Relaxed surfaces of V3GaC2 (P63/mmc)

Miller indices refer to the conventional cell with roughly a = 3.0 Å, c = 17.5 Å. A slab's termination, or an adsorbate's site, needn't be the most stable one. Unless it was free, the lattice is the bulk crystal's, which may come from another functional.

A (10-10) slab (16 C, 8 Ga and 24 V atoms), relaxed in r2SCAN:
48
Lattice="2.9187 0 0 0 17.6025 0 0 0 27.1982" pbc="T T F"
Ga 0 4.401 7.408
V 1.459 2.387 8.383
V 1.459 6.414 8.383
C 0 1.203 8.914
C 0 7.599 8.914
V 1.459 0.12 9.916
V 1.459 8.681 9.916
Ga 1.459 4.401 9.973
C 0 10.029 10.549
C 0 16.374 10.549
V 0 2.304 10.715
V 0 6.497 10.715
V 1.459 10.987 11.434
V 1.459 15.416 11.434
C 1.459 1.241 11.546
C 1.459 7.56 11.546
Ga 0 13.202 12.097
V 0 0.041 12.381
Ga 0 4.401 12.437
V 0 8.76 12.381
C 1.459 10.033 13.139
C 1.459 16.371 13.139
V 1.459 2.305 13.225
V 1.459 6.496 13.225
V 0 11.106 13.973
V 0 15.298 13.973
C 0 1.232 14.059
C 0 7.57 14.059
V 1.459 8.842 14.817
Ga 1.459 13.202 14.762
V 1.459 17.562 14.817
Ga 1.459 4.401 15.102
C 0 10.043 15.652
C 0 16.361 15.652
V 0 2.186 15.764
V 0 6.615 15.764
V 1.459 11.105 16.483
V 1.459 15.299 16.483
C 1.459 1.228 16.649
C 1.459 7.573 16.649
Ga 0 13.202 17.225
V 0 8.921 17.283
V 0 17.483 17.283
C 1.459 10.004 18.285
C 1.459 16.4 18.285
V 0 11.189 18.816
V 0 15.215 18.816
Ga 1.459 13.202 19.79

A (10-10) slab with O added as an adsorbate (48 C, 24 Ga, 1 O and 72 V atoms), relaxed in r2SCAN with the first 72 atoms held:
145
Lattice="8.756 0 0 0 17.6025 0 0 0 27.1982" pbc="T T F"
Ga 0 4.401 6.158
Ga 2.919 4.401 6.158
Ga 5.837 4.401 6.158
V 1.459 2.387 7.133
V 4.378 2.387 7.133
V 7.297 2.387 7.133
V 1.459 6.414 7.133
V 4.378 6.414 7.133
V 7.297 6.414 7.133
C 0 1.203 7.664
C 2.919 1.203 7.664
C 5.837 1.203 7.664
C 0 7.599 7.664
C 2.919 7.599 7.664
C 5.837 7.599 7.664
V 1.459 0.12 8.666
V 4.378 0.12 8.666
V 7.297 0.12 8.666
Ga 1.459 4.401 8.723
Ga 4.378 4.401 8.723
Ga 7.297 4.401 8.723
V 1.459 8.681 8.666
V 4.378 8.681 8.666
V 7.297 8.681 8.666
C 0 10.029 9.299
C 2.919 10.029 9.299
C 5.837 10.029 9.299
C 0 16.374 9.299
C 2.919 16.374 9.299
C 5.837 16.374 9.299
V 0 2.304 9.465
V 2.919 2.304 9.465
V 5.837 2.304 9.465
V 0 6.497 9.465
V 2.919 6.497 9.465
V 5.837 6.497 9.465
V 1.459 10.987 10.184
V 4.378 10.987 10.184
V 7.297 10.987 10.184
V 1.459 15.416 10.184
V 4.378 15.416 10.184
V 7.297 15.416 10.184
C 1.459 1.241 10.296
C 4.378 1.241 10.296
C 7.297 1.241 10.296
C 1.459 7.56 10.296
C 4.378 7.56 10.296
C 7.297 7.56 10.296
Ga 0 13.202 10.847
Ga 2.919 13.202 10.847
Ga 5.837 13.202 10.847
V 0 0.041 11.131
V 2.919 0.041 11.131
V 5.837 0.041 11.131
V 0 8.76 11.131
V 2.919 8.76 11.131
V 5.837 8.76 11.131
Ga 0 4.401 11.187
Ga 2.919 4.401 11.187
Ga 5.837 4.401 11.187
C 1.459 10.033 11.889
C 4.378 10.033 11.889
C 7.297 10.033 11.889
C 1.459 16.371 11.889
C 4.378 16.371 11.889
C 7.297 16.371 11.889
V 1.459 2.305 11.975
V 4.378 2.305 11.975
V 7.297 2.305 11.975
V 1.459 6.496 11.975
V 4.378 6.496 11.975
V 7.297 6.496 11.975
V 2.92 11.107 12.727
V 5.837 11.106 12.738
V 8.754 11.107 12.727
V 0 15.297 12.731
V 2.919 15.297 12.731
V 5.837 15.297 12.731
C 0 1.23 12.807
C 2.918 1.23 12.807
C 5.837 1.229 12.807
C 2.92 7.573 12.807
C 5.837 7.573 12.808
C 8.755 7.573 12.807
Ga 1.459 13.204 13.516
Ga 4.371 13.201 13.525
Ga 7.304 13.201 13.525
V 1.459 8.84 13.565
V 4.381 8.842 13.573
V 7.294 8.842 13.573
V 1.459 17.562 13.566
V 4.376 17.562 13.567
V 7.299 17.562 13.567
Ga 1.459 4.4 13.837
Ga 4.381 4.397 13.833
Ga 7.294 4.397 13.833
C 2.92 10.047 14.405
C 5.837 10.044 14.418
C 8.754 10.047 14.405
C 0.002 16.362 14.406
C 2.916 16.362 14.406
C 5.837 16.361 14.407
V 0.001 2.191 14.508
V 2.918 2.191 14.508
V 5.837 2.189 14.507
V 2.923 6.604 14.502
V 5.837 6.604 14.504
V 8.752 6.604 14.502
V 1.459 11.113 15.24
V 1.459 15.295 15.243
V 4.375 15.296 15.25
V 7.299 15.296 15.25
V 4.379 11.107 15.257
V 7.295 11.107 15.257
C 1.459 1.236 15.395
C 4.376 1.239 15.393
C 7.298 1.239 15.393
C 1.459 7.555 15.368
C 4.384 7.555 15.393
C 7.291 7.555 15.393
V 2.929 8.908 16.012
V 5.837 8.905 16.04
V 8.746 8.908 16.012
Ga 0.021 13.188 16.045
Ga 2.898 13.188 16.045
Ga 5.837 13.205 15.968
V 0.002 17.495 16.023
V 2.917 17.495 16.023
V 5.837 17.502 16.02
C 1.459 9.935 16.923
C 1.459 16.414 17.037
C 4.38 16.44 17.036
C 7.294 16.44 17.036
C 4.366 9.981 17.052
C 7.309 9.981 17.052
V 5.837 15.255 17.541
V 0.077 11.132 17.636
V 2.842 11.132 17.636
V 5.837 11.177 17.555
V 2.944 15.261 17.577
V 8.731 15.261 17.577
Ga 4.409 13.222 18.49
Ga 7.266 13.222 18.49
Ga 1.459 13.493 18.755
O 1.459 11.613 18.945

A (10-10) slab (48 C, 24 Ga and 72 V atoms), relaxed in r2SCAN with the first 72 atoms held:
144
Lattice="8.756 0 0 0 17.6025 0 0 0 27.1982" pbc="T T F"
Ga 0 4.401 6.158
Ga 2.919 4.401 6.158
Ga 5.837 4.401 6.158
V 1.459 2.387 7.133
V 4.378 2.387 7.133
V 7.297 2.387 7.133
V 1.459 6.414 7.133
V 4.378 6.414 7.133
V 7.297 6.414 7.133
C 0 1.203 7.664
C 2.919 1.203 7.664
C 5.837 1.203 7.664
C 0 7.599 7.664
C 2.919 7.599 7.664
C 5.837 7.599 7.664
V 1.459 0.12 8.666
V 4.378 0.12 8.666
V 7.297 0.12 8.666
Ga 1.459 4.401 8.723
Ga 4.378 4.401 8.723
Ga 7.297 4.401 8.723
V 1.459 8.681 8.666
V 4.378 8.681 8.666
V 7.297 8.681 8.666
C 0 10.029 9.299
C 2.919 10.029 9.299
C 5.837 10.029 9.299
C 0 16.374 9.299
C 2.919 16.374 9.299
C 5.837 16.374 9.299
V 0 2.304 9.465
V 2.919 2.304 9.465
V 5.837 2.304 9.465
V 0 6.497 9.465
V 2.919 6.497 9.465
V 5.837 6.497 9.465
V 1.459 10.987 10.184
V 4.378 10.987 10.184
V 7.297 10.987 10.184
V 1.459 15.416 10.184
V 4.378 15.416 10.184
V 7.297 15.416 10.184
C 1.459 1.241 10.296
C 4.378 1.241 10.296
C 7.297 1.241 10.296
C 1.459 7.56 10.296
C 4.378 7.56 10.296
C 7.297 7.56 10.296
Ga 0 13.202 10.847
Ga 2.919 13.202 10.847
Ga 5.837 13.202 10.847
V 0 0.041 11.131
V 2.919 0.041 11.131
V 5.837 0.041 11.131
V 0 8.76 11.131
V 2.919 8.76 11.131
V 5.837 8.76 11.131
Ga 0 4.401 11.187
Ga 2.919 4.401 11.187
Ga 5.837 4.401 11.187
C 1.459 10.033 11.889
C 4.378 10.033 11.889
C 7.297 10.033 11.889
C 1.459 16.371 11.889
C 4.378 16.371 11.889
C 7.297 16.371 11.889
V 1.459 2.305 11.975
V 4.378 2.305 11.975
V 7.297 2.305 11.975
V 1.459 6.496 11.975
V 4.378 6.496 11.975
V 7.297 6.496 11.975
V 0 11.109 12.725
V 2.919 11.109 12.725
V 5.837 11.109 12.725
V 0 15.296 12.725
V 2.919 15.296 12.725
V 5.837 15.296 12.725
C 0 1.231 12.81
C 2.919 1.231 12.81
C 5.837 1.231 12.81
C 0 7.571 12.81
C 2.919 7.571 12.81
C 5.837 7.571 12.81
Ga 1.459 13.203 13.513
Ga 4.377 13.203 13.513
Ga 7.297 13.203 13.513
V 1.459 8.844 13.569
V 4.378 8.844 13.569
V 7.297 8.844 13.569
V 1.459 17.562 13.568
V 4.378 17.562 13.568
V 7.297 17.562 13.568
Ga 1.459 4.402 13.85
Ga 4.378 4.402 13.85
Ga 7.296 4.402 13.85
C 0 10.044 14.403
C 2.919 10.044 14.403
C 5.837 10.044 14.403
C 0 16.362 14.403
C 2.919 16.362 14.403
C 5.837 16.362 14.402
V 0 2.187 14.514
V 2.919 2.187 14.514
V 5.837 2.186 14.514
V 0 6.619 14.516
V 2.919 6.619 14.516
V 5.837 6.619 14.517
V 1.459 11.109 15.234
V 4.378 11.109 15.233
V 7.296 11.109 15.233
V 1.459 15.3 15.233
V 4.378 15.299 15.233
V 7.297 15.299 15.233
C 1.459 1.231 15.399
C 4.378 1.23 15.399
C 7.297 1.23 15.399
C 1.459 7.577 15.4
C 4.378 7.576 15.401
C 7.297 7.576 15.401
V 0 8.924 16.032
V 2.919 8.924 16.032
V 5.837 8.924 16.033
Ga 0.001 13.205 15.979
Ga 2.918 13.205 15.979
Ga 5.837 13.205 15.975
V 0 17.485 16.031
V 2.919 17.485 16.031
V 5.837 17.485 16.031
C 1.459 10.006 17.036
C 4.378 10.009 17.035
C 7.297 10.009 17.035
C 1.459 16.404 17.034
C 4.378 16.402 17.034
C 7.297 16.402 17.034
V 0.001 11.189 17.568
V 2.918 11.189 17.568
V 5.837 11.193 17.566
V 0.001 15.221 17.566
V 2.918 15.221 17.566
V 5.837 15.219 17.565
Ga 1.459 13.206 18.542
Ga 4.374 13.206 18.538
Ga 7.301 13.206 18.538
